Relaxed structures: Pm-3m Ti3AlN(100) on P42/nmc HfO2(001)

4 cells of Ti3AlN(100) on 5 of HfO2(001), with [001] along [120]; the film is strained by −3.0% and −3.0% in the plane and +3.4% along its normal. The learned potential PET-MAD placed the film on the substrate, for up to three pairs of terminations. DFT then relaxed up to 6 Å on each side of the interface, with the rest of the substrate held and the rest of the film rigid, and the same atoms of each slab alone.

The interface (12 Al, 35 Hf, 12 N, 70 O and 36 Ti atoms), relaxed in r2SCAN+rVV10:
165
Lattice="3.5642 7.1284 0 -7.1284 3.5642 0 0 0 43.2" pbc="T T F"
O -5.373 3.572 6.659
O -1.809 3.572 6.659
O 1.755 3.572 6.659
O -1.809 7.136 6.659
O 1.755 7.136 6.659
Hf -1.805 1.789 7.603
Hf -5.369 5.354 7.603
Hf -1.805 5.354 7.603
Hf 1.76 5.354 7.603
Hf -1.805 8.918 7.603
O -0.022 1.791 8.537
O -3.586 5.355 8.537
O -0.022 5.355 8.537
O -3.586 8.92 8.537
O -0.022 8.92 8.537
O -5.367 3.571 9.268
O -1.803 3.571 9.268
O 1.761 3.571 9.268
O -1.803 7.135 9.268
O 1.761 7.135 9.268
Hf -3.588 3.565 10.241
Hf -0.024 3.565 10.241
Hf -3.588 7.129 10.241
Hf -0.024 7.129 10.241
Hf 3.541 7.129 10.241
O -0.004 1.783 11.24
O -3.569 5.347 11.24
O -0.004 5.347 11.24
O -3.569 8.911 11.24
O -0.004 8.911 11.24
O -5.345 3.564 11.838
O -1.78 3.564 11.838
O -5.345 7.129 11.838
O -1.78 7.129 11.838
O 1.784 7.129 11.838
Hf -1.782 1.782 12.851
Hf -5.346 5.346 12.851
Hf -1.782 5.346 12.851
Hf 1.782 5.346 12.851
Hf -1.782 8.911 12.851
O -3.564 1.782 13.889
O 0 1.782 13.889
O -3.564 5.346 13.889
O 0 5.346 13.889
O -3.564 8.911 13.889
O -5.346 3.564 14.389
O -1.782 3.564 14.389
O 1.782 3.564 14.389
O -1.782 7.128 14.389
O 1.782 7.128 14.389
Hf 0 0 15.427
Hf -3.564 3.564 15.427
Hf 0 3.564 15.427
Hf -3.564 7.128 15.427
Hf 0 7.128 15.427
O -3.564 1.782 16.465
O 0 1.782 16.465
O -3.564 5.346 16.465
O 0 5.346 16.465
O -3.564 8.911 16.465
O -5.346 3.564 16.965
O -1.782 3.564 16.965
O 1.782 3.564 16.965
O -1.782 7.128 16.965
O 1.782 7.128 16.965
Hf -1.782 1.782 18.003
Hf -5.346 5.346 18.003
Hf -1.782 5.346 18.003
Hf 1.782 5.346 18.003
Hf -1.782 8.911 18.003
O 0.005 1.731 19.023
O -0.022 5.32 19.028
O -3.561 8.986 19.013
O -3.541 5.346 19.069
O 0.002 8.906 19.082
O -5.291 3.57 19.533
O 1.745 7.123 19.485
O -1.777 3.522 19.569
O -5.329 7.112 19.583
O -1.793 7.154 19.572
Hf -3.567 10.667 20.508
Hf -3.554 3.495 20.6
Hf 0.002 3.631 20.612
Hf 0.011 7.132 20.568
Hf -3.572 6.992 20.659
O 0.293 5.403 21.525
O 0.091 1.819 21.587
O -3.566 8.842 21.572
O -3.64 5.208 21.676
O 0.018 8.872 21.785
O 1.972 7.201 21.982
O -5.459 3.46 22.075
O -1.622 3.656 22.146
O -1.828 6.934 22.142
O -5.221 7.115 22.299
Hf -5.357 5.225 23.041
Hf -1.865 8.777 23.001
Hf -1.571 1.821 23.087
Hf 1.839 5.479 23.062
Hf -1.838 5.279 23.482
O 0.085 5.032 24.035
O 0.106 2.024 24.266
O -3.518 8.764 24.275
O -3.791 5.541 24.385
O 1.572 7.223 24.489
Ti -3.164 7.013 25.727
Ti -0.216 7.132 25.696
Ti -3.006 3.926 25.804
Ti -1.821 9.529 25.843
Ti -1.32 1.532 25.906
Ti -0.049 4.247 25.861
Ti -5.576 5.311 25.872
N -1.649 5.59 25.868
Ti 2.468 5.84 25.97
N -5.203 7.405 26.01
N -3.37 1.971 26.094
N -6.852 3.763 26.142
Ti -1.729 5.603 28.028
Ti -3.447 1.954 28.145
Al 0.976 6.424 28.127
Ti -5.159 7.225 28.095
Al -2.58 8.232 28.132
Ti 0.125 0.271 28.151
Al -0.793 2.91 28.17
Al -4.322 4.61 28.178
Ti -2.761 3.876 30.245
Ti 0.01 4.446 30.224
N -1.66 5.55 30.243
Ti 2.563 5.658 30.233
Ti -3.331 6.657 30.246
Ti -0.552 7.214 30.243
Ti -1.774 9.782 30.244
Ti -1.554 1.319 30.266
N -3.446 1.984 30.283
N -7.009 3.764 30.283
Ti -5.891 5.441 30.268
N -5.231 7.333 30.26
Ti -3.438 1.987 32.402
Al -0.767 2.879 32.371
Ti -7.002 3.769 32.402
Al -4.331 4.661 32.371
Ti -1.656 5.552 32.402
Al 1.015 6.443 32.371
Ti -5.22 7.334 32.402
Al -2.549 8.225 32.371
Ti -1.66 1.097 34.512
N -3.442 1.984 34.507
Ti -5.224 2.879 34.512
N -7.006 3.767 34.507
Ti -2.552 3.768 34.508
Ti 0.122 4.662 34.512
N -1.66 5.549 34.507
Ti -6.117 5.55 34.508
Ti -3.442 6.444 34.512
N -5.224 7.331 34.507
Ti -0.77 7.332 34.508
Ti -4.335 9.114 34.508
Ti -3.443 1.992 36.579
Al -0.768 2.882 36.552
Ti -7.007 3.774 36.579
Al -4.332 4.664 36.552
Ti -1.661 5.556 36.579
Al 1.015 6.446 36.552
Ti -5.225 7.338 36.579
Al -2.55 8.228 36.552

The strained slab of Pm-3m Ti3AlN(100) alone (12 Al, 12 N and 36 Ti atoms), relaxed in r2SCAN+rVV10:
60
Lattice="3.5642 7.1284 0 -7.1284 3.5642 0 0 0 24" pbc="T T F"
N -3.401 1.948 6.618
N -6.965 3.73 6.619
N -1.619 5.513 6.619
N -5.183 7.295 6.618
Ti -1.663 0.97 6.927
Ti 0.966 1.992 6.926
Ti -5.139 2.927 6.926
Ti -2.422 3.686 6.926
Ti 0.207 4.71 6.927
Ti -3.445 6.316 6.926
Ti -0.816 7.338 6.927
Ti -4.204 9.033 6.927
Ti -3.401 1.949 8.917
Al -0.728 2.839 8.867
Ti -6.965 3.731 8.917
Al -4.292 4.622 8.866
Ti -1.62 5.512 8.917
Al 1.054 6.404 8.867
Ti -5.183 7.294 8.917
Al -2.51 8.186 8.867
Ti 0.803 2.074 11.04
Ti -5.057 3.091 11.04
Ti -2.258 3.604 11.04
Ti 0.289 4.873 11.04
Ti -3.527 6.151 11.04
Ti -0.98 7.42 11.04
Ti 1.82 7.934 11.04
Ti -4.04 8.95 11.04
N -3.401 1.948 11.056
N -6.965 3.73 11.056
N -1.619 5.512 11.056
N -5.183 7.294 11.056
Ti -3.4 1.948 13.197
Al -0.729 2.839 13.166
Ti -6.964 3.73 13.197
Al -4.293 4.621 13.166
Ti -1.618 5.512 13.197
Al 1.054 6.403 13.166
Ti -5.182 7.294 13.197
Al -2.511 8.185 13.166
Ti -1.622 1.058 15.306
N -3.404 1.945 15.302
Ti -5.186 2.84 15.306
N -6.968 3.727 15.302
Ti -2.514 3.728 15.302
Ti 0.16 4.622 15.306
Ti -6.079 5.51 15.302
N -1.622 5.509 15.302
Ti -3.404 6.404 15.306
N -5.186 7.291 15.302
Ti -0.732 7.293 15.302
Ti -4.296 9.075 15.302
Al -0.729 2.842 17.346
Al -4.294 4.624 17.346
Al 1.053 6.406 17.346
Al -2.512 8.188 17.346
Ti -3.404 1.952 17.373
Ti -6.969 3.734 17.373
Ti -1.622 5.516 17.373
Ti -5.187 7.298 17.373

The interface (12 Al, 35 Hf, 12 N, 70 O and 36 Ti atoms), relaxed in r2SCAN+rVV10:
165
Lattice="3.5642 7.1284 0 -7.1284 3.5642 0 0 0 43.2" pbc="T T F"
O -5.373 3.572 6.595
O -1.809 3.572 6.595
O 1.755 3.572 6.595
O -1.809 7.136 6.595
O 1.755 7.136 6.595
Hf -1.805 1.789 7.539
Hf -5.369 5.354 7.539
Hf -1.805 5.354 7.539
Hf 1.76 5.354 7.539
Hf -1.805 8.918 7.539
O -0.022 1.791 8.472
O -3.586 5.355 8.472
O -0.022 5.355 8.472
O -3.586 8.92 8.472
O -0.022 8.92 8.472
O -5.367 3.571 9.204
O -1.803 3.571 9.204
O 1.761 3.571 9.204
O -1.803 7.135 9.204
O 1.761 7.135 9.204
Hf -3.588 3.565 10.177
Hf -0.024 3.565 10.177
Hf -3.588 7.129 10.177
Hf -0.024 7.129 10.177
Hf 3.541 7.129 10.177
O -0.004 1.783 11.175
O -3.569 5.347 11.175
O -0.004 5.347 11.175
O -3.569 8.911 11.175
O -0.004 8.911 11.175
O -5.345 3.564 11.773
O -1.78 3.564 11.773
O -5.345 7.129 11.773
O -1.78 7.129 11.773
O 1.784 7.129 11.773
Hf -1.782 1.782 12.787
Hf -5.346 5.346 12.787
Hf -1.782 5.346 12.787
Hf 1.782 5.346 12.787
Hf -1.782 8.911 12.787
O -3.564 1.782 13.825
O 0 1.782 13.825
O -3.564 5.346 13.825
O 0 5.346 13.825
O -3.564 8.911 13.825
O -5.346 3.564 14.325
O -1.782 3.564 14.325
O 1.782 3.564 14.325
O -1.782 7.128 14.325
O 1.782 7.128 14.325
Hf 0 0 15.363
Hf -3.564 3.564 15.363
Hf 0 3.564 15.363
Hf -3.564 7.128 15.363
Hf 0 7.128 15.363
O -3.564 1.782 16.401
O 0 1.782 16.401
O -3.564 5.346 16.401
O 0 5.346 16.401
O -3.564 8.911 16.401
O -5.346 3.564 16.901
O -1.782 3.564 16.901
O 1.782 3.564 16.901
O -1.782 7.128 16.901
O 1.782 7.128 16.901
Hf -1.782 1.782 17.939
Hf -5.346 5.346 17.939
Hf -1.782 5.346 17.939
Hf 1.782 5.346 17.939
Hf -1.782 8.911 17.939
O -3.567 8.892 18.939
O -0.009 1.757 18.957
O -3.556 5.349 18.962
O -0.009 5.361 18.988
O 0.011 8.899 18.991
O -5.342 3.547 19.512
O 1.757 3.563 19.482
O -1.792 7.129 19.491
O 1.776 7.118 19.49
O -1.78 3.567 19.566
Hf 0.011 0.114 20.543
Hf 0.031 3.614 20.542
Hf -3.592 7.045 20.536
Hf -0.004 7.149 20.481
Hf -3.574 3.555 20.55
O 0.142 1.892 21.487
O -3.885 5.269 21.468
O -3.628 8.921 21.498
O 0.036 5.396 21.597
O -0.191 8.894 21.595
O -1.918 6.981 22.061
O -5.279 7.178 22.139
O 1.754 7.3 22.05
O -5.6 3.556 22.196
O -1.894 3.588 22.276
Hf 1.828 5.474 22.945
Hf -1.967 8.809 22.957
Hf -5.423 5.369 23.115
Hf -2.197 1.825 23.286
Hf -1.518 5.333 23.287
O -0.311 1.47 23.966
O -3.414 5.703 23.954
O -4.089 2.497 24.071
O 0.382 4.661 24.062
O -3.642 8.919 24.148
Al -0.079 7.152 25.663
Ti -0.885 1.065 25.826
Ti -2.842 6.107 25.819
Ti -4.379 2.845 25.953
Ti 0.658 4.332 25.951
Al -3.643 8.933 25.983
Al -1.861 3.59 26.115
Al -5.427 5.37 26.171
Ti 1.592 6.315 27.863
Ti -1.751 7.989 27.862
N -0.982 0.913 27.997
Ti -2.738 1.839 28.039
N -4.541 2.692 28.044
Ti -6.388 3.468 27.955
N 0.818 4.484 28.044
Ti -0.985 5.339 28.039
N -2.741 6.263 27.994
Ti -4.463 7.272 27.955
Ti -0.022 2.661 28.088
Ti -3.702 4.516 28.089
Ti -0.981 0.84 30.125
Ti -4.587 2.642 30.138
Al -1.862 3.589 30.149
Ti 0.863 4.535 30.138
Ti -2.744 6.338 30.124
Al -0.08 7.152 30.126
Al -3.644 8.935 30.125
Al -5.426 5.37 30.151
N -0.97 0.915 32.244
N -4.535 2.697 32.244
N 0.812 4.479 32.244
N -2.752 6.261 32.244
Ti -2.753 1.807 32.26
Ti -0.08 2.698 32.258
Ti -6.317 3.589 32.26
Ti -3.644 4.48 32.258
Ti -0.971 5.371 32.26
Ti 1.702 6.262 32.258
Ti -4.535 7.153 32.26
Ti -1.862 8.044 32.258
Ti -0.967 0.917 34.376
Ti -4.531 2.699 34.376
Al -1.858 3.591 34.379
Ti 0.815 4.481 34.376
Al -5.423 5.373 34.379
Ti -2.749 6.263 34.376
Al -0.076 7.155 34.379
Al -3.64 8.938 34.379
Ti -2.749 1.809 36.311
Ti -0.079 2.698 36.31
Ti -6.313 3.591 36.311
Ti -3.643 4.48 36.31
Ti -0.967 5.373 36.311
Ti 1.703 6.262 36.31
Ti -4.531 7.155 36.311
Ti -1.861 8.044 36.31
N -0.968 0.915 36.658
N -4.532 2.697 36.658
N 0.814 4.479 36.658
N -2.75 6.261 36.658

The strained slab of Pm-3m Ti3AlN(100) alone (12 Al, 12 N and 36 Ti atoms), relaxed in r2SCAN+rVV10:
60
Lattice="3.5642 7.1284 0 -7.1284 3.5642 0 0 0 24" pbc="T T F"
Ti -0.982 0.923 6.635
Ti -4.546 2.706 6.635
Al -1.873 3.596 6.645
Ti 0.8 4.488 6.635
Al -5.437 5.378 6.645
Ti -2.764 6.27 6.635
Al -0.091 7.16 6.645
Al -3.655 8.943 6.645
N -0.982 0.922 8.716
Ti -2.764 1.814 8.702
N -4.546 2.705 8.716
Ti -0.091 2.704 8.703
Ti -6.328 3.596 8.702
Ti -3.655 4.487 8.703
N 0.8 4.487 8.716
Ti -0.982 5.378 8.702
N -2.764 6.269 8.716
Ti 1.691 6.269 8.703
Ti -4.546 7.16 8.702
Ti -1.873 8.051 8.703
Ti -0.981 0.922 10.825
Ti -4.545 2.704 10.825
Al -1.873 3.595 10.824
Ti 0.801 4.487 10.825
Al -5.437 5.377 10.824
Ti -2.763 6.269 10.825
Al -0.091 7.159 10.824
Al -3.655 8.942 10.824
N -0.981 0.921 12.935
N -4.545 2.704 12.935
Ti -0.091 2.704 12.948
Ti -3.655 4.486 12.948
N 0.801 4.486 12.935
N -2.763 6.268 12.935
Ti 1.692 6.268 12.948
Ti -1.873 8.05 12.948
Ti -2.764 1.813 12.95
Ti -6.328 3.595 12.95
Ti -0.982 5.377 12.95
Ti -4.546 7.16 12.95
Ti -0.978 0.923 15.067
Ti -4.542 2.705 15.067
Al -1.869 3.598 15.07
Ti 0.804 4.487 15.067
Al -5.433 5.38 15.07
Ti -2.76 6.269 15.067
Al -0.087 7.162 15.07
Al -3.651 8.944 15.07
Ti -2.76 1.815 17.002
Ti -0.09 2.704 17
Ti -6.324 3.597 17.002
Ti -3.654 4.486 17
Ti -0.978 5.38 17.002
Ti 1.692 6.269 17
Ti -4.542 7.162 17.002
Ti -1.872 8.051 17
N -0.979 0.921 17.349
N -4.543 2.703 17.349
N 0.804 4.486 17.349
N -2.761 6.268 17.349
